Relaxed point defects in ZnMg4O5 (Cmmm)

Each is one defect in a periodic cell, named by the atoms that it adds and removes. Nearby atoms may have rearranged, and its site needn't be the most stable one. Unless it was free, the lattice is the bulk crystal's, which may come from another functional.

Al in place of one Mg atom (AlMg39O50Zn10, charge +1), loosely relaxed in r2SCAN:
100
Lattice="0 -4.2187 -8.4367 0 -8.4374 4.2183 -10.5482 2.1094 -4.2183" pbc="T T T"
O -8.427 -2.111 -10.57
O -10.547 -4.221 -10.549
Mg -8.434 -4.221 -10.548
O -8.43 -8.459 -8.445
Zn -8.425 -6.329 -8.441
O -6.279 -6.342 -8.444
Mg -4.208 -6.313 -8.444
Mg -10.546 -4.223 -8.437
O -8.434 -4.219 -8.439
Mg -6.335 -4.22 -8.442
O -4.247 -4.202 -8.447
Zn -2.118 -4.218 -8.439
O -10.547 -2.115 -8.44
Zn -8.426 -2.113 -8.439
O -6.28 -2.109 -8.447
Mg -10.544 -0.005 -8.439
O -4.211 -10.548 -6.459
Mg -6.336 -10.551 -6.326
Mg -8.435 -8.439 -6.333
O -6.329 -8.445 -6.334
Mg -4.218 -8.436 -6.325
O -2.114 -8.442 -6.337
Mg -10.546 -6.331 -6.334
O -8.434 -6.332 -6.333
Mg -6.327 -6.333 -6.333
O -4.207 -6.341 -6.349
Mg -2.104 -6.331 -6.331
Mg -8.435 -4.223 -6.331
O -6.33 -4.221 -6.33
Mg -4.219 -4.222 -6.328
O -2.115 -4.222 -6.328
Mg -0.003 -4.22 -6.329
Mg -10.544 -2.112 -6.332
O -8.432 -2.113 -6.326
Mg -6.325 -2.108 -6.328
O -4.206 -2.103 -6.316
Mg -8.438 -0.005 -6.333
Mg -4.209 -10.544 -4.209
O -2.126 -10.544 -4.23
Mg -0.003 -10.547 -4.223
O -8.437 -8.439 -4.223
Mg -6.341 -8.441 -4.221
O -4.252 -8.44 -4.22
Zn -2.117 -8.441 -4.224
O 0.001 -8.442 -4.223
Zn -8.424 -6.331 -4.223
O -6.281 -6.335 -4.214
Mg -4.211 -6.335 -4.238
O -2.125 -6.335 -4.211
Mg -10.526 -4.22 -4.224
O -8.43 -4.226 -4.22
Mg -6.334 -4.225 -4.217
O -4.249 -4.24 -4.211
Zn -2.117 -4.222 -4.221
Zn -8.422 -2.113 -4.223
O -6.275 -2.104 -4.218
Mg -4.205 -2.126 -4.221
O -2.12 -2.103 -4.218
O -8.433 0.015 -4.221
Mg -6.348 -0.009 -4.221
Mg -2.103 -10.55 -2.111
O 0.001 -10.548 -2.113
O -6.332 -8.436 -2.108
Mg -4.222 -8.448 -2.114
O -2.116 -8.437 -2.105
O -8.426 -6.329 -2.095
Mg -6.331 -6.331 -2.116
Mg -2.101 -6.331 -2.114
O -0.009 -6.331 -2.097
Mg -8.432 -4.219 -2.114
O -6.328 -4.225 -2.108
Mg -4.218 -4.22 -2.116
O -2.113 -4.224 -2.108
Mg -10.546 -2.111 -2.11
O -8.434 -2.112 -2.114
Mg -6.327 -2.114 -2.113
O -4.206 -2.113 -2.115
Mg -2.103 -2.111 -2.111
O 0 -2.113 -2.11
O -6.329 -0.001 -2.116
Mg -4.218 -0.008 -2.104
O -4.207 -6.337 -1.991
Zn -2.106 -8.449 0
O -0.008 -8.427 -0.001
O -4.255 -8.306 0.002
Zn -8.458 -6.33 -0.006
O -6.146 -6.334 -0.002
Al -4.214 -6.327 -0.007
O -2.257 -6.326 -0.001
O -4.25 -4.351 -0.003
Mg -6.343 -4.22 -0.004
Zn -2.107 -4.201 -0.002
O -0.008 -4.232 -0.002
O -2.124 -2.116 -0.005
Mg -0.004 -2.112 -0.002
O -0.011 -0.001 -0.004
O -2.115 -8.436 2.102
Mg -0.002 -8.445 2.108
Mg -2.105 -6.33 2.111
O -0.008 -6.333 2.091

Al in place of one Mg atom (AlMg39O50Zn10, charge +1), relaxed in HSE06:
100
Lattice="0 -4.2187 -8.4367 0 -8.4374 4.2183 -10.5482 2.1094 -4.2183" pbc="T T T"
O -8.424 -2.111 -10.567
Mg -8.438 -4.222 -10.547
O -8.429 -8.459 -8.444
O -10.543 -6.333 -8.441
Zn -8.422 -6.33 -8.44
O -6.275 -6.343 -8.442
Mg -4.206 -6.311 -8.443
Mg -10.546 -4.222 -8.438
O -8.434 -4.219 -8.438
Mg -6.338 -4.22 -8.441
O -4.253 -4.203 -8.45
Zn -2.123 -4.221 -8.44
O -10.545 -2.113 -8.44
Zn -8.424 -2.112 -8.439
O -6.278 -2.108 -8.45
Mg -10.545 -0.004 -8.44
O -4.211 -10.547 -6.458
Mg -6.334 -10.548 -6.328
Mg -8.439 -8.439 -6.331
O -6.331 -8.442 -6.335
Mg -4.221 -8.435 -6.329
O -2.117 -8.443 -6.336
Mg -10.545 -6.332 -6.332
O -8.428 -6.331 -6.333
Mg -6.324 -6.331 -6.332
O -4.208 -6.341 -6.35
Mg -2.105 -6.331 -6.33
O -0.001 -6.331 -6.332
Mg -8.435 -4.221 -6.33
O -6.331 -4.22 -6.33
Mg -4.223 -4.222 -6.329
O -2.12 -4.222 -6.33
Mg -0.005 -4.221 -6.329
Mg -10.545 -2.111 -6.333
O -8.429 -2.112 -6.325
Mg -6.324 -2.11 -6.328
O -4.208 -2.102 -6.314
Mg -8.438 -0.004 -6.331
Mg -4.209 -10.545 -4.203
O -2.129 -10.545 -4.232
Mg -0.005 -10.547 -4.222
O -8.436 -8.437 -4.221
Mg -6.339 -8.44 -4.222
O -4.252 -8.439 -4.221
Zn -2.114 -8.439 -4.222
Zn -8.418 -6.331 -4.222
O -6.275 -6.334 -4.211
Mg -4.207 -6.333 -4.242
O -2.125 -6.334 -4.21
Mg -10.521 -4.221 -4.221
O -8.426 -4.224 -4.22
Mg -6.334 -4.223 -4.22
O -4.25 -4.239 -4.21
Zn -2.116 -4.223 -4.221
Zn -8.418 -2.112 -4.221
O -6.272 -2.101 -4.218
Mg -4.204 -2.13 -4.221
O -2.122 -2.106 -4.219
O -8.429 0.013 -4.221
Mg -6.343 -0.005 -4.221
Mg -2.105 -10.549 -2.112
O -0.002 -10.549 -2.113
O -6.331 -8.437 -2.109
Mg -4.22 -8.446 -2.113
O -2.116 -8.437 -2.107
O -8.424 -6.33 -2.094
Mg -6.331 -6.331 -2.114
Mg -2.103 -6.332 -2.113
O -0.01 -6.331 -2.097
Mg -8.436 -4.22 -2.114
O -6.33 -4.223 -2.11
Mg -4.22 -4.22 -2.116
O -2.117 -4.225 -2.108
Mg -10.546 -2.11 -2.111
O -8.431 -2.113 -2.114
Mg -6.326 -2.111 -2.112
O -4.207 -2.112 -2.114
Mg -2.102 -2.113 -2.112
O 0.001 -2.111 -2.111
O -6.331 0.001 -2.116
Mg -4.221 -0.006 -2.108
O -4.21 -6.335 -1.988
Zn -2.102 -8.455 -0.003
O -0.003 -8.427 0
O -4.25 -8.306 0
Zn -8.468 -6.331 -0.002
O -6.15 -6.331 -0.003
Al -4.218 -6.33 -0.005
O -2.263 -6.332 -0.002
O -4.251 -4.355 -0.005
Mg -6.343 -4.22 -0.004
Zn -2.103 -4.209 -0.003
O -0.003 -4.233 -0.003
O -2.125 -2.121 -0.006
Mg -0.002 -2.113 -0.003
O -0.017 -0.001 -0.005
O -2.119 -8.436 2.1
Mg -0.003 -8.441 2.106
Mg -2.105 -6.33 2.108
O -0.01 -6.331 2.092

Al in place of one Mg atom (AlMg39O50Zn10, atomic moments summing to 0.6 μB), relaxed in HSE06:
100
Lattice="0 -4.2187 -8.4367 0 -8.4374 4.2183 -10.5482 2.1094 -4.2183" pbc="T T T"
O -8.424 -2.115 -10.566
Mg -8.441 -4.226 -10.548
O -4.265 -4.207 -8.451
O -6.267 -2.112 -8.451
O -8.432 -8.458 -8.446
Zn -8.425 -6.334 -8.442
O -6.261 -6.347 -8.443
Mg -4.204 -6.317 -8.444
O -8.433 -4.224 -8.44
Mg -6.342 -4.223 -8.442
Zn -2.126 -4.223 -8.441
Zn -8.427 -2.116 -8.441
Mg -10.546 -0.007 -8.442
O -4.216 -10.549 -6.458
Mg -6.338 -10.553 -6.328
Mg -8.441 -8.441 -6.333
O -6.332 -8.448 -6.337
Mg -4.221 -8.437 -6.329
O -2.122 -8.446 -6.337
O -8.429 -6.333 -6.334
Mg -6.328 -6.336 -6.334
O -4.21 -6.343 -6.35
Mg -2.107 -6.334 -6.333
O -0.004 -6.335 -6.334
Mg -8.435 -4.224 -6.332
O -6.33 -4.225 -6.332
Mg -4.222 -4.224 -6.332
O -2.124 -4.225 -6.332
Mg -0.006 -4.225 -6.33
Mg -10.546 -2.114 -6.335
O -8.429 -2.115 -6.33
Mg -6.329 -2.115 -6.331
O -4.211 -2.104 -6.317
Mg -8.44 -0.008 -6.333
Mg -4.209 -10.55 -4.208
O -2.134 -10.549 -4.234
Mg -0.008 -10.549 -4.225
O -8.435 -8.44 -4.223
Mg -6.343 -8.443 -4.224
O -4.264 -8.443 -4.222
Zn -2.117 -8.443 -4.223
O -0.002 -8.444 -4.224
Zn -8.422 -6.333 -4.224
O -6.265 -6.337 -4.213
Mg -4.207 -6.338 -4.241
O -2.13 -6.337 -4.212
Mg 0 -6.333 -4.222
Mg -10.523 -4.225 -4.223
O -8.425 -4.224 -4.222
Mg -6.338 -4.224 -4.222
O -4.263 -4.242 -4.213
Zn -2.118 -4.227 -4.222
O -0.003 -4.225 -4.223
Zn -8.422 -2.114 -4.224
O -6.261 -2.103 -4.22
Mg -4.204 -2.135 -4.222
O -2.127 -2.11 -4.221
O -8.429 0.007 -4.223
Mg -6.35 -0.008 -4.222
Mg -2.108 -10.552 -2.114
O -0.005 -10.552 -2.115
O -6.331 -8.442 -2.11
Mg -4.22 -8.447 -2.116
O -2.122 -8.441 -2.11
Mg 0.001 -8.445 -2.116
O -8.425 -6.333 -2.099
Mg -6.337 -6.335 -2.117
Mg -2.106 -6.336 -2.116
O -0.012 -6.334 -2.099
Mg -8.437 -4.223 -2.116
O -6.33 -4.228 -2.111
Mg -4.22 -4.22 -2.118
O -2.122 -4.229 -2.108
O -8.431 -2.116 -2.116
Mg -6.329 -2.116 -2.113
O -4.209 -2.113 -2.115
Mg -2.105 -2.117 -2.114
O -0.002 -2.114 -2.113
O -6.332 -0.004 -2.117
Mg -4.222 -0.007 -2.109
O -4.214 -6.335 -1.993
Zn -2.105 -8.457 -0.006
O -0.01 -8.43 -0.003
O -4.265 -8.307 -0.002
Zn -8.466 -6.334 -0.004
O -6.139 -6.335 -0.005
Al -4.218 -6.334 -0.007
O -2.271 -6.334 -0.005
O -4.268 -4.359 -0.007
Mg -6.351 -4.221 -0.006
Zn -2.107 -4.212 -0.004
O -0.012 -4.238 -0.005
O -2.128 -2.122 -0.008
Mg -0.003 -2.117 -0.005
O -0.019 -0.004 -0.006
O -2.125 -8.44 2.099
Mg -0.004 -8.444 2.104
Mg -2.108 -6.333 2.106
O -0.013 -6.334 2.09
Mg 0 -4.223 2.106
